Relaxed structures: Pm-3m AuZn(110) on Pnma NiSi(111)

8 cells of AuZn(110) on 3 of NiSi(111), with [1-12] along [10-1]; the film is strained by +4.1% and −1.9% in the plane and −0.3% along its normal. The learned potential PET-MAD placed the film on the substrate, for up to three pairs of terminations. DFT then relaxed up to 6 Å on each side of the interface, with the rest of the substrate held and the rest of the film rigid, and the same atoms of each slab alone.

The interface (48 Au, 60 Ni, 60 Si and 48 Zn atoms), relaxed in r2SCAN+rVV10:
216
Lattice="4.2806 6.2264 0 -14.0121 6.2264 0 0 0 38.4" pbc="T T F"
Si -3.016 2.707 7.237
Si -10.931 8.934 7.237
Si -4.833 8.934 7.237
Ni -1.384 1.145 7.429
Si -10.892 5.717 7.406
Si -4.794 5.717 7.406
Si 1.303 5.717 7.406
Si -13.231 6.461 7.418
Si -7.133 6.461 7.418
Si -1.036 6.461 7.418
Ni -9.298 7.371 7.429
Ni -3.2 7.371 7.429
Ni -8.671 4.868 7.679
Ni -2.573 4.868 7.679
Ni -10.488 11.094 7.679
Si -6.825 3.432 7.808
Si -0.727 3.432 7.808
Si -8.642 9.659 7.808
Ni -4.67 3.71 8.546
Ni 1.428 3.71 8.546
Ni -6.487 9.936 8.546
Ni -11.625 7.452 8.866
Ni -5.527 7.452 8.866
Ni 0.571 7.452 8.866
Si -1.451 1.576 9.61
Si -9.366 7.802 9.61
Si -3.268 7.802 9.61
Ni -13.772 6.249 9.778
Ni -7.674 6.249 9.778
Ni -1.576 6.249 9.778
Si -9.07 4.47 9.925
Si -2.973 4.47 9.925
Si -10.887 10.696 9.925
Si -11.515 5.456 9.96
Si -5.417 5.456 9.96
Si 0.68 5.456 9.96
Ni -6.819 3.718 10.176
Ni -0.721 3.718 10.176
Ni -8.636 9.944 10.176
Si 0.983 2.192 10.323
Si -6.931 8.418 10.323
Si -0.833 8.418 10.323
Ni -2.88 2.489 11.096
Ni -10.795 8.715 11.096
Ni -4.697 8.715 11.096
Ni -9.827 6.234 11.331
Ni -3.729 6.234 11.331
Ni 2.368 6.234 11.331
Si -13.677 6.536 12.058
Si -7.58 6.536 12.058
Si -1.482 6.536 12.058
Ni -5.871 5.009 12.269
Ni 0.227 5.009 12.269
Ni -7.688 11.235 12.269
Si -7.279 3.246 12.412
Si -1.182 3.246 12.412
Si -9.096 9.472 12.412
Si -3.622 4.249 12.472
Si 2.475 4.249 12.472
Si -5.439 10.476 12.472
Ni -5.031 2.486 12.615
Ni 1.067 2.486 12.615
Ni -6.848 8.712 12.615
Si -11.237 7.185 12.826
Si -5.139 7.185 12.826
Si 0.959 7.185 12.826
Ni -1.087 1.255 13.548
Ni -8.985 7.487 13.542
Ni -2.891 7.492 13.54
Ni -8.009 5.014 13.808
Ni -1.902 4.993 13.809
Ni -9.823 11.235 13.815
Si -11.866 5.315 14.557
Si -5.788 5.311 14.574
Si 0.322 5.305 14.566
Ni -4.082 3.767 14.726
Ni 2.017 3.766 14.732
Ni -5.887 10.006 14.747
Si 0.607 1.999 14.92
Si -7.281 8.216 14.922
Si -1.2 8.235 14.923
Si -9.739 9.24 14.942
Si -1.856 2.993 14.982
Si -3.628 9.258 14.963
Ni -11.138 7.487 15.073
Ni -5.027 7.487 15.129
Ni 1.046 7.456 15.145
Si -3.327 5.945 15.242
Si 2.778 5.943 15.314
Si -9.391 5.989 15.305
Ni -13.265 6.229 16.102
Ni -1.088 6.25 16.079
Ni -7.144 6.251 16.141
Ni -6.219 3.764 16.313
Ni -0.18 3.764 16.28
Ni -8.054 9.984 16.257
Si -3.957 4.132 16.996
Si 2.107 4.088 17.011
Si -5.78 10.413 16.996
Ni -10.125 8.818 17.208
Ni -4.058 8.886 17.223
Ni -2.259 2.58 17.31
Si -0.023 1.797 17.435
Ni -3.343 6.326 17.426
Si -11.58 7.12 17.373
Si 0.545 7.065 17.531
Si -5.541 7.263 17.495
Si -7.97 8.031 17.492
Si -1.908 8.002 17.472
Ni -9.377 6.307 17.554
Ni 2.773 6.28 17.57
Si -1.643 4.746 17.83
Si -9.559 10.946 17.834
Si -7.68 4.713 17.927
Ni -5.503 5.208 18.229
Ni -7.393 11.354 18.233
Ni 0.572 4.971 18.361
Ni 1.733 2.568 18.627
Ni -4.56 2.691 18.598
Ni -6.399 9.031 18.658
Zn -10.162 7.691 19.613
Zn -0.941 1.331 19.723
Zn 2.651 4.792 19.846
Au -8.717 9.879 19.993
Au -3.642 5.945 20.068
Au -8.174 5.982 20.064
Zn -5.883 7.202 20.082
Au -4.119 9.258 20.067
Au -2.732 3.249 20.225
Zn -1.084 5.17 20.212
Au 0.82 6.851 20.176
Zn -1.799 7.85 20.163
Zn -5.788 4.228 20.313
Zn -10.52 4.781 20.28
Au -12.511 6.644 20.282
Au 0.602 3.252 20.723
Zn -8.548 7.842 21.954
Au -10.749 9.331 21.953
Au 3.12 6.258 22.089
Au -6.386 9.224 22.192
Zn -4.14 7.718 22.268
Zn -3.798 1.772 22.441
Zn -8.519 4.606 22.373
Zn -3.947 4.592 22.38
Zn 0.663 5.203 22.372
Au -6.357 6.165 22.44
Au -1.836 6.353 22.431
Zn -8.629 11.014 22.355
Au -6.242 3.112 22.543
Au -10.621 6.296 22.486
Zn 1.035 1.542 22.593
Au -1.394 3.235 22.647
Zn -10.734 10.925 24.349
Au 0.955 3.393 24.486
Zn -6.19 7.825 24.547
Zn -10.813 8.056 24.481
Au -8.471 9.338 24.487
Zn -6.222 10.816 24.523
Zn -0.961 1.507 24.558
Au -3.464 3.168 24.634
Zn -1.351 4.904 24.638
Au -3.84 6.266 24.557
Au -8.498 6.384 24.551
Au 1.094 6.354 24.639
Zn -1.448 7.804 24.638
Au -3.94 9.327 24.614
Zn -6.065 4.745 24.653
Au -12.744 6.167 24.676
Zn -3.323 1.622 26.79
Au -5.683 3.179 26.79
Au -1.11 3.179 26.79
Zn -8.042 4.735 26.79
Zn -3.469 4.735 26.79
Zn 1.104 4.735 26.79
Au -10.402 6.292 26.79
Au -5.829 6.292 26.79
Au -1.256 6.292 26.79
Au 3.317 6.292 26.79
Zn -12.762 7.849 26.79
Zn -8.189 7.849 26.79
Zn -3.616 7.849 26.79
Au -10.549 9.405 26.79
Au -5.975 9.405 26.79
Zn -8.335 10.962 26.79
Zn -1.037 1.624 28.995
Au -3.397 3.178 28.959
Au 1.176 3.178 28.959
Zn -10.33 4.737 28.995
Zn -5.757 4.737 28.995
Zn -1.184 4.737 28.995
Au -12.69 6.291 28.959
Au -8.117 6.291 28.959
Au -3.543 6.291 28.959
Au 1.03 6.291 28.959
Zn -10.476 7.85 28.995
Zn -5.903 7.85 28.995
Zn -1.33 7.85 28.995
Au -8.263 9.404 28.959
Au -3.69 9.404 28.959
Zn -10.623 10.963 28.995
Zn -3.325 1.621 31.237
Au -5.686 3.179 31.165
Au -1.113 3.179 31.165
Zn -8.045 4.734 31.237
Zn -3.472 4.734 31.237
Zn 1.102 4.734 31.237
Au -10.406 6.293 31.165
Au -5.833 6.293 31.165
Au -1.259 6.293 31.165
Au 3.314 6.293 31.165
Zn -12.764 7.847 31.237
Zn -8.191 7.847 31.237
Zn -3.618 7.847 31.237
Au -10.552 9.406 31.165
Au -5.979 9.406 31.165
Zn -8.337 10.961 31.237

The strained slab of Pm-3m AuZn(110) alone (48 Au and 48 Zn atoms), relaxed in r2SCAN+rVV10:
96
Lattice="4.2806 6.2264 0 -14.0121 6.2264 0 0 0 25.6" pbc="T T F"
Zn -0.951 1.608 7.241
Zn -10.247 4.731 7.243
Zn -5.675 4.729 7.242
Zn -1.101 4.726 7.243
Zn -10.387 7.841 7.244
Zn -5.825 7.841 7.242
Zn -1.248 7.851 7.24
Zn -10.543 10.968 7.239
Au -3.316 3.176 7.306
Au 1.256 3.177 7.309
Au -12.607 6.293 7.306
Au -8.035 6.281 7.306
Au -3.468 6.295 7.306
Au 1.112 6.288 7.305
Au -8.183 9.412 7.306
Au -3.604 9.395 7.307
Zn -3.236 1.617 9.456
Au -5.593 3.175 9.538
Au -1.024 3.167 9.529
Zn -7.956 4.727 9.458
Zn -3.379 4.734 9.454
Zn 1.186 4.734 9.459
Au -10.318 6.286 9.534
Au -5.744 6.284 9.533
Au -1.17 6.289 9.52
Au 3.403 6.286 9.541
Zn -12.675 7.844 9.458
Zn -8.104 7.845 9.451
Zn -3.527 7.844 9.463
Au -10.464 9.405 9.522
Au -5.886 9.396 9.526
Zn -8.25 10.961 9.459
Zn -0.952 1.621 11.716
Au -3.312 3.175 11.677
Au 1.264 3.174 11.677
Zn -10.242 4.729 11.711
Zn -5.674 4.733 11.715
Zn -1.098 4.733 11.707
Au -12.599 6.289 11.68
Au -8.035 6.289 11.675
Au -3.457 6.284 11.679
Au 1.118 6.285 11.68
Zn -5.816 7.844 11.712
Zn -1.241 7.838 11.711
Zn -10.389 7.851 11.71
Au -8.171 9.398 11.674
Au -3.601 9.399 11.681
Zn -10.529 10.953 11.714
Zn -3.235 1.618 13.893
Au -5.594 3.174 13.893
Au -1.021 3.174 13.893
Zn -7.954 4.731 13.893
Zn -3.381 4.731 13.893
Zn 1.192 4.731 13.893
Au -10.314 6.288 13.893
Au -5.741 6.288 13.893
Au -1.167 6.288 13.893
Au 3.406 6.288 13.893
Zn -12.674 7.844 13.893
Zn -8.1 7.844 13.893
Zn -3.527 7.844 13.893
Au -10.46 9.401 13.893
Au -5.887 9.401 13.893
Zn -8.247 10.957 13.893
Zn -0.949 1.619 16.097
Au -3.309 3.174 16.061
Au 1.264 3.174 16.061
Zn -10.242 4.733 16.097
Zn -5.668 4.733 16.097
Zn -1.095 4.733 16.097
Au -12.601 6.287 16.061
Au -8.028 6.287 16.061
Au -3.455 6.287 16.061
Au 1.118 6.287 16.061
Zn -10.388 7.846 16.097
Zn -5.815 7.846 16.097
Zn -1.242 7.846 16.097
Au -8.175 9.4 16.061
Au -3.601 9.4 16.061
Zn -10.534 10.959 16.097
Zn -3.237 1.617 18.339
Au -5.598 3.175 18.267
Au -1.025 3.175 18.267
Zn -7.956 4.73 18.339
Zn -3.383 4.73 18.339
Zn 1.19 4.73 18.339
Au -10.317 6.288 18.267
Au -5.744 6.288 18.267
Au -1.171 6.288 18.267
Au 3.402 6.288 18.267
Zn -12.676 7.843 18.339
Zn -8.103 7.843 18.339
Zn -3.529 7.843 18.339
Au -10.464 9.401 18.267
Au -5.89 9.401 18.267
Zn -8.249 10.956 18.339

The interface (48 Au, 60 Ni, 60 Si and 48 Zn atoms), relaxed in r2SCAN+rVV10:
216
Lattice="4.2806 6.2264 0 -14.0121 6.2264 0 0 0 38.4" pbc="T T F"
Ni -11.272 7.168 7.155
Ni -5.175 7.168 7.155
Ni 0.923 7.168 7.155
Si -1.191 1.406 7.444
Si -9.106 7.633 7.444
Si -3.008 7.633 7.444
Si -11.307 5.046 7.63
Si -5.209 5.046 7.63
Si 0.888 5.046 7.63
Si -8.976 4.424 7.773
Si -2.879 4.424 7.773
Ni -13.497 6.068 7.763
Ni -7.399 6.068 7.763
Ni -1.302 6.068 7.763
Si -10.793 10.65 7.773
Ni -6.794 3.553 8.026
Ni -0.696 3.553 8.026
Ni -8.611 9.779 8.026
Si 1.106 2.139 8.1
Si -6.808 8.365 8.1
Si -0.711 8.365 8.1
Ni -2.784 2.45 8.962
Ni -10.699 8.677 8.962
Ni -4.601 8.677 8.962
Ni -9.773 6.186 9.172
Ni -3.675 6.186 9.172
Ni 2.422 6.186 9.172
Si -13.656 6.534 9.923
Si -7.558 6.534 9.923
Si -1.461 6.534 9.923
Ni -5.838 5 10.069
Ni 0.259 5 10.069
Ni -7.655 11.226 10.069
Si -7.236 3.247 10.281
Si -1.139 3.247 10.281
Si -3.595 4.207 10.285
Si 2.502 4.207 10.285
Si -9.053 9.473 10.281
Si -5.412 10.433 10.285
Ni -5.005 2.459 10.453
Ni 1.093 2.459 10.453
Ni -6.822 8.685 10.453
Si -11.21 7.145 10.643
Si -5.112 7.145 10.643
Si 0.985 7.145 10.643
Ni -1.063 1.245 11.397
Ni -8.978 7.471 11.397
Ni -2.88 7.471 11.397
Ni -8.003 4.991 11.66
Ni -1.905 4.991 11.66
Ni -9.82 11.217 11.66
Si -11.86 5.287 12.367
Si -5.763 5.287 12.367
Si 0.335 5.287 12.367
Ni -4.054 3.76 12.579
Ni 2.044 3.76 12.579
Ni -5.871 9.986 12.579
Si 0.635 1.997 12.722
Si -7.279 8.223 12.722
Si -1.182 8.223 12.722
Si -1.805 3 12.781
Si -9.72 9.226 12.781
Si -3.622 9.226 12.781
Ni -11.129 7.463 12.924
Ni -5.031 7.463 12.924
Ni 1.067 7.463 12.924
Si -9.42 5.936 13.135
Si -3.322 5.936 13.135
Si 2.776 5.936 13.135
Ni -7.168 6.236 13.848
Ni -13.271 6.239 13.863
Ni -1.08 6.229 13.865
Ni -6.195 3.753 14.117
Ni -0.101 3.756 14.129
Ni -8.012 10.002 14.111
Si -3.956 4.075 14.865
Si 2.133 4.059 14.896
Si -5.791 10.308 14.881
Ni -2.262 2.531 15.042
Ni -4.081 8.76 15.04
Ni -10.167 8.747 15.052
Si -5.484 7.004 15.214
Si 0.616 6.979 15.228
Si -7.913 8.002 15.219
Si 0.008 1.767 15.284
Si -11.578 6.974 15.252
Si -1.845 7.971 15.262
Ni -9.325 6.249 15.411
Ni -3.241 6.225 15.429
Ni 2.882 6.24 15.424
Si -7.62 4.72 15.573
Si -1.503 4.702 15.637
Si -9.411 10.93 15.62
Ni -5.394 5.024 16.358
Ni 0.745 5.014 16.44
Ni -4.446 2.522 16.546
Ni -7.146 11.233 16.458
Ni 1.701 2.491 16.623
Ni -6.237 8.727 16.575
Si -3.988 9.106 17.302
Si -2.178 2.782 17.357
Si -10.128 9.109 17.365
Ni -8.363 7.633 17.462
Ni -0.358 1.372 17.616
Ni -2.311 7.559 17.558
Ni -7.603 5.108 17.781
Ni -1.528 5.061 17.846
Si -3.742 5.809 17.781
Si 2.292 6.115 17.771
Si -6.114 6.79 17.809
Si -0.06 6.849 17.833
Ni -9.45 11.301 17.827
Si -9.803 6.034 17.854
Si -12.206 6.746 17.862
Si -5.929 3.5 18.033
Si 0.145 3.508 18.147
Si -7.739 9.699 18.166
Ni -5.522 10.163 18.447
Ni 2.276 4.024 18.488
Ni -3.727 3.703 18.636
Zn -4.233 7.889 19.518
Zn -8.692 7.843 19.938
Zn -3.383 1.651 20.063
Zn 0.788 1.829 20.116
Au 3.125 6.19 20.126
Au -1.452 6.642 20.078
Zn -8.389 4.692 20.195
Au -10.963 6.431 20.166
Zn -8.739 10.864 20.212
Au -1.533 3.512 20.263
Zn 0.807 4.819 20.325
Au -6.376 6.398 20.311
Au -5.72 3.393 20.444
Zn -3.749 5.281 20.382
Au -6.562 9.4 20.608
Au -10.896 9.343 20.695
Au -4.008 9.009 21.948
Au -8.661 6.404 22.238
Zn -1.441 1.641 22.253
Au -13.173 6.329 22.284
Au -3.678 3.273 22.43
Zn -1.681 5.048 22.415
Au 0.555 6.473 22.382
Au 0.614 3.284 22.508
Zn -6.531 4.763 22.518
Zn -10.829 4.906 22.524
Zn -1.737 7.873 22.472
Zn 2.833 4.933 22.56
Zn -6.396 7.853 22.629
Au -8.751 9.446 22.551
Au -4.25 6.217 22.681
Zn -10.975 7.776 22.66
Zn -8.849 4.755 24.492
Zn 0.494 1.601 24.603
Au -1.755 3.219 24.617
Zn -4.506 7.987 24.638
Zn 0.124 7.975 24.643
Zn -9.225 11.082 24.645
Au -6.574 3.204 24.664
Zn -4.25 4.642 24.726
Zn 0.297 4.883 24.655
Au -6.648 6.281 24.738
Au -2.073 6.36 24.715
Au 2.458 6.462 24.691
Zn -8.979 7.832 24.665
Au -11.38 9.496 24.711
Au -6.807 9.505 24.706
Au -11.232 6.296 24.772
Zn -1.658 1.679 26.888
Au -4.018 3.236 26.888
Au 0.556 3.236 26.888
Zn -6.377 4.792 26.888
Zn -1.804 4.792 26.888
Zn 2.769 4.792 26.888
Au -13.31 6.349 26.888
Au -8.737 6.349 26.888
Au -4.164 6.349 26.888
Au 0.409 6.349 26.888
Zn -11.097 7.905 26.888
Zn -6.524 7.905 26.888
Zn -1.95 7.905 26.888
Au -8.883 9.462 26.888
Au -4.31 9.462 26.888
Zn -6.67 11.018 26.888
Zn 0.628 1.681 29.093
Au -6.305 3.235 29.057
Au -1.732 3.235 29.057
Zn -8.665 4.794 29.093
Zn -4.092 4.794 29.093
Zn 0.481 4.794 29.093
Au -11.025 6.348 29.057
Au -6.452 6.348 29.057
Au -1.878 6.348 29.057
Au 2.695 6.348 29.057
Zn -8.811 7.907 29.093
Zn -4.238 7.907 29.093
Zn 0.335 7.907 29.093
Au -11.171 9.461 29.057
Au -6.598 9.461 29.057
Zn -8.958 11.02 29.093
Zn -1.66 1.678 31.335
Au -4.021 3.236 31.262
Au 0.552 3.236 31.262
Zn -6.38 4.791 31.335
Zn -1.806 4.791 31.335
Zn 2.767 4.791 31.335
Au -13.314 6.349 31.262
Au -8.741 6.349 31.262
Au -4.167 6.349 31.262
Au 0.406 6.349 31.262
Zn -11.099 7.904 31.335
Zn -6.526 7.904 31.335
Zn -1.953 7.904 31.335
Au -8.887 9.463 31.262
Au -4.314 9.463 31.262
Zn -6.672 11.017 31.335

The interface (48 Au, 60 Ni, 60 Si and 48 Zn atoms), relaxed in r2SCAN+rVV10:
216
Lattice="4.2806 6.2264 0 -14.0121 6.2264 0 0 0 38.4" pbc="T T F"
Ni -4.497 3.507 6.998
Ni 1.601 3.507 6.998
Ni -6.314 9.733 6.998
Ni -11.343 7.321 7.395
Ni -5.246 7.321 7.395
Ni 0.852 7.321 7.395
Si -1.274 1.474 7.758
Si -9.189 7.7 7.758
Si -3.091 7.7 7.758
Si -8.956 4.412 8.113
Si -2.858 4.412 8.113
Si -11.433 5.252 8.058
Si -5.335 5.252 8.058
Si 0.762 5.252 8.058
Ni -13.59 6.112 8.126
Ni -7.493 6.112 8.126
Ni -1.395 6.112 8.126
Si -10.773 10.638 8.113
Ni -6.799 3.598 8.414
Ni -0.702 3.598 8.414
Ni -8.616 9.825 8.414
Si 1.026 2.068 8.55
Si -6.889 8.295 8.55
Si -0.791 8.295 8.55
Ni -2.786 2.448 9.351
Ni -10.7 8.675 9.351
Ni -4.603 8.675 9.351
Ni -9.802 6.184 9.479
Ni -3.705 6.184 9.479
Ni 2.393 6.184 9.479
Si -13.675 6.51 10.316
Si -7.578 6.51 10.316
Si -1.48 6.51 10.316
Ni -5.837 5.004 10.455
Ni 0.26 5.004 10.455
Ni -7.654 11.231 10.455
Si -3.593 4.221 10.644
Si 2.504 4.22 10.644
Si -5.41 10.447 10.644
Si -7.235 3.248 10.651
Si -1.138 3.248 10.651
Si -9.052 9.474 10.651
Ni -5.003 2.46 10.824
Ni 1.095 2.46 10.824
Ni -6.82 8.687 10.824
Si -11.204 7.143 11.014
Si -5.106 7.142 11.014
Si 0.991 7.143 11.014
Ni -1.069 1.246 11.77
Ni -8.983 7.473 11.77
Ni -2.886 7.473 11.77
Ni -8.005 4.987 12.038
Ni -1.907 4.987 12.038
Ni -9.822 11.213 12.038
Si -11.86 5.287 12.744
Si -5.763 5.287 12.744
Si 0.335 5.287 12.744
Ni -4.054 3.76 12.955
Ni 2.044 3.76 12.955
Ni -5.871 9.986 12.955
Si 0.635 1.997 13.098
Si -7.279 8.223 13.098
Si -1.182 8.223 13.098
Si -1.805 3 13.157
Si -9.72 9.226 13.157
Si -3.622 9.226 13.157
Ni -11.129 7.463 13.3
Ni -5.031 7.463 13.3
Ni 1.067 7.463 13.3
Si -9.426 5.931 13.518
Si -3.331 5.931 13.51
Si 2.775 5.929 13.543
Ni -13.266 6.24 14.245
Ni -7.175 6.232 14.224
Ni -1.082 6.221 14.242
Ni -6.193 3.754 14.485
Ni -0.114 3.756 14.509
Ni -7.998 9.991 14.484
Si -3.939 4.058 15.232
Si -5.751 10.283 15.244
Si 2.122 4.032 15.271
Ni -10.164 8.731 15.42
Ni -2.234 2.523 15.455
Ni -4.05 8.752 15.464
Si -11.563 6.97 15.615
Si -5.477 7.003 15.569
Si 0.628 6.989 15.57
Si -7.899 7.995 15.629
Si -1.818 7.979 15.632
Si 0.03 1.775 15.683
Ni -9.302 6.238 15.785
Ni -3.239 6.231 15.773
Ni 2.901 6.22 15.834
Si -7.602 4.697 15.972
Si -1.526 4.692 16.05
Si -9.421 10.889 15.961
Ni -5.359 5.017 16.709
Ni 0.727 5.034 16.748
Ni -7.117 11.227 16.773
Ni -4.381 2.517 16.936
Ni -6.182 8.748 16.953
Ni -12.243 8.704 17.064
Si -9.991 9.006 17.734
Si -2.25 2.834 17.834
Si -4.046 9.121 17.838
Ni -8.266 7.561 17.905
Ni -2.274 7.558 17.865
Ni -0.37 1.374 17.971
Si -3.654 5.739 18.076
Si 2.334 6.012 18.115
Si -5.989 6.796 18.144
Ni -9.43 11.281 18.136
Ni -7.534 5.092 18.167
Si -9.708 5.824 18.151
Si -12.185 6.685 18.205
Si -0.016 6.843 18.223
Ni -1.452 5.04 18.276
Si -5.86 3.489 18.355
Si -7.644 9.732 18.449
Si 0.255 3.523 18.454
Au 2.577 3.803 19.467
Zn -4.271 7.645 19.981
Zn -8.663 4.559 20.253
Zn -3.617 4.627 20.268
Zn -8.937 8.106 20.297
Au -1.485 3.079 20.36
Au -10.905 6.367 20.394
Au -1.735 6.703 20.402
Zn -3.668 1.665 20.506
Zn 1.009 1.806 20.464
Au -6.74 6.428 20.484
Au 3.106 6.423 20.486
Zn -8.885 10.905 20.509
Zn 0.466 4.992 20.608
Au -5.942 3.49 20.729
Au -6.586 9.438 20.691
Au -4.142 9.215 22.296
Au -4.053 6.242 22.377
Zn 2.795 4.806 22.542
Zn -1.679 4.871 22.488
Au -8.824 6.497 22.494
Zn -11.121 8.074 22.462
Zn -1.559 1.68 22.658
Au -3.849 3.308 22.699
Au 0.583 3.283 22.699
Zn -10.876 4.834 22.714
Au -13.199 6.333 22.652
Zn -6.381 7.8 22.733
Zn -1.845 7.923 22.723
Au -8.894 9.499 22.701
Zn -6.533 4.968 22.752
Au 0.474 6.421 22.802
Zn -8.724 4.824 24.691
Zn -4.261 7.856 24.692
Zn 0.649 1.694 24.85
Au -1.744 3.297 24.813
Zn -4.187 4.872 24.808
Au -11.004 6.441 24.816
Zn -8.779 7.914 24.841
Au -11.11 9.501 24.797
Au -6.583 9.474 24.849
Au -6.461 3.287 24.863
Zn 0.498 4.802 24.904
Au -1.894 6.33 24.854
Au 2.699 6.38 24.863
Zn 0.236 8.014 24.89
Zn -8.911 11.077 24.881
Au -6.502 6.374 24.953
Zn -1.615 1.718 27.053
Au -3.975 3.275 27.053
Au 0.599 3.275 27.053
Zn -6.334 4.831 27.053
Zn -1.761 4.831 27.053
Zn 2.812 4.831 27.053
Au -13.267 6.388 27.053
Au -8.694 6.388 27.053
Au -4.121 6.388 27.053
Au 0.452 6.388 27.053
Zn -11.054 7.944 27.053
Zn -6.481 7.944 27.053
Zn -1.907 7.944 27.053
Au -8.84 9.501 27.053
Au -4.267 9.501 27.053
Zn -6.627 11.058 27.053
Au -6.262 3.274 29.221
Au -1.689 3.274 29.221
Au -10.982 6.387 29.221
Au -6.409 6.387 29.221
Au -1.835 6.387 29.221
Au 2.738 6.387 29.221
Au -11.128 9.5 29.221
Au -6.555 9.5 29.221
Zn 0.671 1.72 29.257
Zn -8.622 4.833 29.257
Zn -4.049 4.833 29.257
Zn 0.525 4.833 29.257
Zn -8.768 7.946 29.257
Zn -4.195 7.946 29.257
Zn 0.378 7.946 29.257
Zn -8.914 11.059 29.257
Au -3.978 3.275 31.427
Au 0.595 3.275 31.427
Au -13.271 6.388 31.427
Au -8.698 6.388 31.427
Au -4.124 6.388 31.427
Au 0.449 6.388 31.427
Au -8.844 9.502 31.427
Au -4.271 9.502 31.427
Zn -1.617 1.717 31.499
Zn -6.337 4.83 31.499
Zn -1.763 4.83 31.499
Zn 2.81 4.83 31.499
Zn -11.056 7.943 31.499
Zn -6.483 7.943 31.499
Zn -1.91 7.943 31.499
Zn -6.629 11.056 31.499
